Relaxed surfaces of Sc2TiN3 (I4/mmm)

Miller indices refer to the conventional cell with roughly a = 3.1 Å, c = 13.2 Å. A slab's termination, or an adsorbate's site, needn't be the most stable one. Unless it was free, the lattice is the bulk crystal's, which may come from another functional.

A (001) slab with O added as an adsorbate (24 N, 1 O, 16 Sc and 8 Ti atoms), relaxed in r2SCAN with the first 32 atoms held:
49
Lattice="6.2344 0 0 0 6.2344 0 0 0 25.823" pbc="T T F"
Sc 0 0 6.257
Sc 3.117 0 6.257
N 1.559 1.559 6.265
N 4.676 1.559 6.265
Sc 0 3.117 6.257
Sc 3.117 3.117 6.257
N 1.559 4.676 6.265
N 4.676 4.676 6.265
N 0 0 8.357
N 3.117 0 8.357
Ti 1.559 1.559 8.388
Ti 4.676 1.559 8.388
N 0 3.117 8.357
N 3.117 3.117 8.357
Ti 1.559 4.676 8.388
Ti 4.676 4.676 8.388
Sc 0 0 10.545
Sc 3.117 0 10.545
N 1.559 1.559 10.496
N 4.676 1.559 10.496
Sc 0 3.117 10.545
Sc 3.117 3.117 10.545
N 1.559 4.676 10.496
N 4.676 4.676 10.496
N 0 0 12.827
N 3.117 0 12.827
Sc 1.559 1.559 12.778
Sc 4.676 1.559 12.778
N 0 3.117 12.827
N 3.117 3.117 12.827
Sc 1.559 4.676 12.778
Sc 4.676 4.676 12.778
Ti 0.066 0 14.981
Ti 3.051 0 14.981
N 1.559 1.559 14.982
N 4.676 1.601 14.957
Ti 0.065 3.117 15.026
Ti 3.052 3.117 15.026
N 4.676 4.633 14.957
N 1.559 4.675 14.982
N 3.227 0 16.86
N 6.124 0 16.86
Sc 4.676 1.565 17.047
N 3.118 3.117 17.037
N 6.234 3.117 17.037
Sc 4.676 4.67 17.047
Sc 1.559 1.429 17.405
Sc 1.559 4.806 17.405
O 1.559 0 18.752

A (001) slab (24 N, 16 Sc and 8 Ti atoms), relaxed in HSE06+D4 with the first 32 atoms held:
48
Lattice="6.2344 0 0 0 6.2344 0 0 0 25.823" pbc="T T F"
Sc 0 0 6.257
Sc 3.117 0 6.257
N 1.559 1.559 6.265
N 4.676 1.559 6.265
Sc 0 3.117 6.257
Sc 3.117 3.117 6.257
N 1.559 4.676 6.265
N 4.676 4.676 6.265
N 0 0 8.357
N 3.117 0 8.357
Ti 1.559 1.559 8.388
Ti 4.676 1.559 8.388
N 0 3.117 8.357
N 3.117 3.117 8.357
Ti 1.559 4.676 8.388
Ti 4.676 4.676 8.388
Sc 0 0 10.545
Sc 3.117 0 10.545
N 1.559 1.559 10.496
N 4.676 1.559 10.496
Sc 0 3.117 10.545
Sc 3.117 3.117 10.545
N 1.559 4.676 10.496
N 4.676 4.676 10.496
N 0 0 12.827
N 3.117 0 12.827
Sc 1.559 1.559 12.778
Sc 4.676 1.559 12.778
N 0 3.117 12.827
N 3.117 3.117 12.827
Sc 1.559 4.676 12.778
Sc 4.676 4.676 12.778
Ti 0 0 14.896
Ti 3.117 0 14.896
N 1.559 1.559 14.926
N 4.676 1.559 14.926
Ti 0 3.117 14.896
Ti 3.117 3.117 14.896
N 1.559 4.676 14.926
N 4.676 4.676 14.926
N 0 0 16.993
N 3.117 0 16.993
Sc 1.559 1.559 17.001
Sc 4.676 1.559 17.001
N 0 3.117 16.993
N 3.117 3.117 16.993
Sc 1.559 4.676 17.001
Sc 4.676 4.676 17.001

A (001) slab with O added as an adsorbate (24 N, 1 O, 16 Sc and 8 Ti atoms), relaxed in HSE06+D4 with the first 32 atoms held:
49
Lattice="6.2344 0 0 0 6.2344 0 0 0 25.823" pbc="T T F"
Sc 0 0 6.257
Sc 3.117 0 6.257
N 1.559 1.559 6.265
N 4.676 1.559 6.265
Sc 0 3.117 6.257
Sc 3.117 3.117 6.257
N 1.559 4.676 6.265
N 4.676 4.676 6.265
N 0 0 8.357
N 3.117 0 8.357
Ti 1.559 1.559 8.388
Ti 4.676 1.559 8.388
N 0 3.117 8.357
N 3.117 3.117 8.357
Ti 1.559 4.676 8.388
Ti 4.676 4.676 8.388
Sc 0 0 10.545
Sc 3.117 0 10.545
N 1.559 1.559 10.496
N 4.676 1.559 10.496
Sc 0 3.117 10.545
Sc 3.117 3.117 10.545
N 1.559 4.676 10.496
N 4.676 4.676 10.496
N 0 0 12.827
N 3.117 0 12.827
Sc 1.559 1.559 12.778
Sc 4.676 1.559 12.778
N 0 3.117 12.827
N 3.117 3.117 12.827
Sc 1.559 4.676 12.778
Sc 4.676 4.676 12.778
Ti 0.068 0 14.939
Ti 3.049 0 14.939
N 1.559 1.557 14.949
N 4.676 1.606 14.917
N 4.676 4.629 14.917
N 1.559 4.677 14.949
Ti 0.065 3.117 14.982
Ti 3.052 3.117 14.982
N 3.235 0 16.791
N 6.116 0 16.791
Sc 4.676 1.564 16.98
N 3.121 3.117 16.965
N 6.23 3.117 16.965
Sc 4.676 4.67 16.98
Sc 1.559 1.426 17.323
Sc 1.559 4.808 17.323
O 1.559 0 18.657
